Relaxed crystal structures

Ba12V4O19 (C2/m), relaxed in r2SCAN:
{"group": "C2/m", "cell": {"a": 10.249, "b": 11.905, "c": 10.278, "beta": 89.77}, "sites": [["Ba", "4g", 0, 0.245, 0], ["Ba", "4h", 0, 0.2385, 0.5], ["Ba", "4i", 0.0743, 0, 0.7535], ["Ba", "4i", 0.2427, 0, 0.427], ["Ba", "4i", 0.2485, 0, 0.0727], ["Ba", "4i", 0.4284, 0, 0.7604], ["V", "8j", 0.2492, 0.2499, 0.2529], ["O", "2a", 0, 0, 0], ["O", "2b", 0, 0.5, 0], ["O", "2c", 0, 0, 0.5], ["O", "8j", 0.1128, 0.1535, 0.2477], ["O", "8j", 0.1137, 0.3454, 0.7349], ["O", "8j", 0.2459, 0.3479, 0.3874], ["O", "8j", 0.2476, 0.3434, 0.114]]}

RhVO4 (I41md), relaxed in r2SCAN:
{"group": "I4_1md", "cell": {"a": 6.483, "c": 5.781}, "sites": [["V", "4a", 0, 0, 0.014], ["Rh", "4a", 0, 0, 0.4954], ["O", "8b", 0, 0.3096, 0.0172], ["O", "8b", 0, 0.299, 0.478]]}

RhVO4 (Cc), relaxed in r2SCAN:
{"group": "Cc", "cell": {"a": 5.802, "b": 9.271, "c": 5.389, "beta": 121.2}, "sites": [["Rh", "4a", 0, 0.1302, 0], ["V", "4a", 0.0473, 0.37, 0.5463], ["O", "4a", 0.1285, 0.2814, 0.2947], ["O", "4a", 0.1712, 0.2228, 0.8011], ["O", "4a", 0.343, 0.4749, 0.7076], ["O", "4a", 0.3662, 0.0408, 0.1838]]}

VO(AsO4) (P4/n), relaxed in r2SCAN:
{"group": "P4/n", "origin": 2, "cell": {"a": 6.34, "c": 4.284}, "sites": [["V", "2c", 0.25, 0.25, 0.3714], ["As", "2b", 0.25, 0.75, 0.5], ["O", "2c", 0.25, 0.25, 0.7378], ["O", "8g", 0.2945, 0.5373, 0.2723]]}

VO(AsO4) (Cc), relaxed in r2SCAN:
{"group": "Cc", "cell": {"a": 7.491, "b": 7.059, "c": 7.399, "beta": 116.59}, "sites": [["V", "4a", 0, 0.2318, 0], ["As", "4a", 0.2071, 0.3694, 0.708], ["O", "4a", 0.0412, 0.4932, 0.0185], ["O", "4a", 0.0826, 0.2264, 0.7923], ["O", "4a", 0.1914, 0.1666, 0.1932], ["O", "4a", 0.3158, 0.2264, 0.6053], ["O", "4a", 0.3799, 0.4949, 0.9005]]}

VSbO5 (C2/c), relaxed in r2SCAN:
{"group": "C2/c", "cell": {"a": 7.096, "b": 8.629, "c": 7.206, "beta": 113.94}, "sites": [["Sb", "4b", 0, 0.5, 0], ["V", "4e", 0, 0.1629, 0.25], ["O", "8f", 0.2021, 0.0511, 0.4052], ["O", "8f", 0.0757, 0.2849, 0.1083], ["O", "4e", 0, 0.5779, 0.25]]}

VSbO5 (P212121), relaxed in r2SCAN:
{"group": "P2_12_12_1", "cell": {"a": 9.485, "b": 8.999, "c": 5.029}, "sites": [["Sb", "4a", 0.3445, 0.0999, 0.1262], ["V", "4a", 0.0292, 0.2151, 0.3596], ["O", "4a", 0.2855, 0.9308, 0.3344], ["O", "4a", 0.4812, 0.1568, 0.408], ["O", "4a", 0.4278, 0.2656, 0.9198], ["O", "4a", 0.2044, 0.2388, 0.2872], ["O", "4a", 0.4898, 0.9642, 0.966]]}

AuVO4 (C2/c), relaxed in r2SCAN:
{"group": "C2/c", "cell": {"a": 8.974, "b": 4.564, "c": 9.012, "beta": 90.18}, "sites": [["Au", "4c", 0.25, 0.25, 0], ["V", "4e", 0, 0.4911, 0.25], ["O", "8f", 0.0621, 0.2696, 0.1097], ["O", "8f", 0.1412, 0.7121, 0.3122]]}

AuVO4 (C2/c), relaxed in HSE06:
{"group": "C2/c", "cell": {"a": 8.749, "b": 5.513, "c": 8.869, "beta": 91.75}, "sites": [["Au", "4c", 0.25, 0.25, 0], ["V", "4e", 0, 0.4689, 0.25], ["O", "8f", 0.0617, 0.2875, 0.1094], ["O", "8f", 0.1452, 0.6481, 0.3141]]}

AuVO4 (P4/n), relaxed in r2SCAN:
{"group": "P4/n", "origin": 2, "cell": {"a": 6.449, "c": 4.548}, "sites": [["Au", "2c", 0.25, 0.25, 0.2881], ["V", "2b", 0.25, 0.75, 0.5], ["O", "8g", 0.3166, 0.5465, 0.2771]]}

AuVO4 (C2/c), relaxed in r2SCAN:
{"group": "C2/c", "cell": {"a": 5.842, "b": 8.369, "c": 7.846, "beta": 103.8}, "sites": [["Au", "4a", 0, 0, 0], ["V", "4e", 0, 0.3366, 0.25], ["O", "8f", 0.0073, 0.2244, 0.0718], ["O", "8f", 0.2479, 0.4573, 0.2893]]}

AuVO4 (C2/c), relaxed in r2SCAN:
{"group": "C2/c", "cell": {"a": 10.3, "b": 6.943, "c": 4.65, "beta": 115.98}, "sites": [["Au", "4c", 0.25, 0.25, 0], ["V", "4e", 0, 0.1585, 0.25], ["O", "8f", 0.1104, 0.0788, 0.6662], ["O", "8f", 0.1154, 0.3107, 0.1867]]}
